Relaxed structures from a DFT study of the reaction ScCl3* → ScCl2* + Cl* on Al/Sc-terminated Al3Sc(111) precovered with 16.4 Al per nm²

They can include metastable forms and reference structures, such as a clean host or a free molecule. Learned potentials proposed many of the starting structures, and made any amorphous part.

A slab (Al67Sc16), relaxed in rev-vdW-DF2 with the first 32 atoms held:
83
Lattice="11.5808 0 0 -5.7904 10.0292 0 0 0 27.5" pbc="T T F"
Sc 0 0 6
Al 2.895 0 6
Sc 5.79 0 6
Al 8.686 0 6
Al -1.448 2.507 6
Al 1.448 2.507 6
Al 4.343 2.507 6
Al 7.238 2.507 6
Sc -2.895 5.015 6
Al 0 5.015 6
Sc 2.895 5.015 6
Al 5.79 5.015 6
Al -4.343 7.522 6
Al -1.448 7.522 6
Al 1.448 7.522 6
Al 4.343 7.522 6
Al 1.448 0.836 8.364
Al 4.343 0.836 8.364
Al 7.238 0.836 8.364
Al 10.133 0.836 8.364
Sc 0 3.343 8.364
Al 2.895 3.343 8.364
Sc 5.79 3.343 8.364
Al 8.686 3.343 8.364
Al -1.448 5.85 8.364
Al 1.448 5.85 8.364
Al 4.343 5.85 8.364
Al 7.238 5.85 8.364
Sc -2.895 8.358 8.364
Al 0 8.358 8.364
Sc 2.895 8.358 8.364
Al 5.79 8.358 8.364
Sc 2.89 1.68 10.743
Sc 8.681 1.684 10.736
Al -1.458 4.181 10.71
Al 1.442 4.17 10.698
Al 4.352 4.173 10.716
Al 7.217 4.185 10.732
Al -2.899 6.718 10.72
Sc 0.01 6.687 10.748
Al 2.893 6.701 10.734
Al -0.012 1.669 10.766
Al 5.79 1.658 10.757
Sc 5.781 6.685 10.774
Al -4.367 9.21 10.75
Al -1.443 9.202 10.768
Al 1.431 9.204 10.755
Al 4.35 9.197 10.752
Sc 2.883 4.957 13
Sc -2.899 5.071 13.001
Al 2.885 10.017 13.028
Al 4.371 2.5 13.108
Al -0.019 4.979 13.052
Al -1.441 7.513 13.135
Al -4.344 7.558 13.121
Al -2.894 10.024 13.115
Sc 11.567 0.001 13.211
Al 1.42 2.514 13.157
Al 10.102 2.527 13.198
Al 7.258 2.557 13.157
Al 1.455 7.491 13.22
Al 4.3 7.477 13.178
Sc 0.001 10.023 13.223
Al 5.785 5.016 13.279
Al 1.201 4.464 15.434
Al -1.23 5.56 15.436
Al 2.986 8.738 15.388
Al 8.527 1.239 15.52
Al 3.636 3.448 15.533
Al -3.688 6.547 15.536
Al 3.974 0.781 15.593
Al 6.082 2.28 15.627
Al 8.179 3.871 15.608
Al -4.012 9.221 15.563
Al 3.368 6.123 15.65
Al 5.451 7.719 15.704
Al 1.474 1.787 15.805
Al -1.489 8.215 15.758
Al -0.957 2.838 15.954
Al 0.924 7.154 16.061
Al 5.771 5.003 16.156
Al 10.965 0.203 16.424
Al 0.578 9.803 16.466
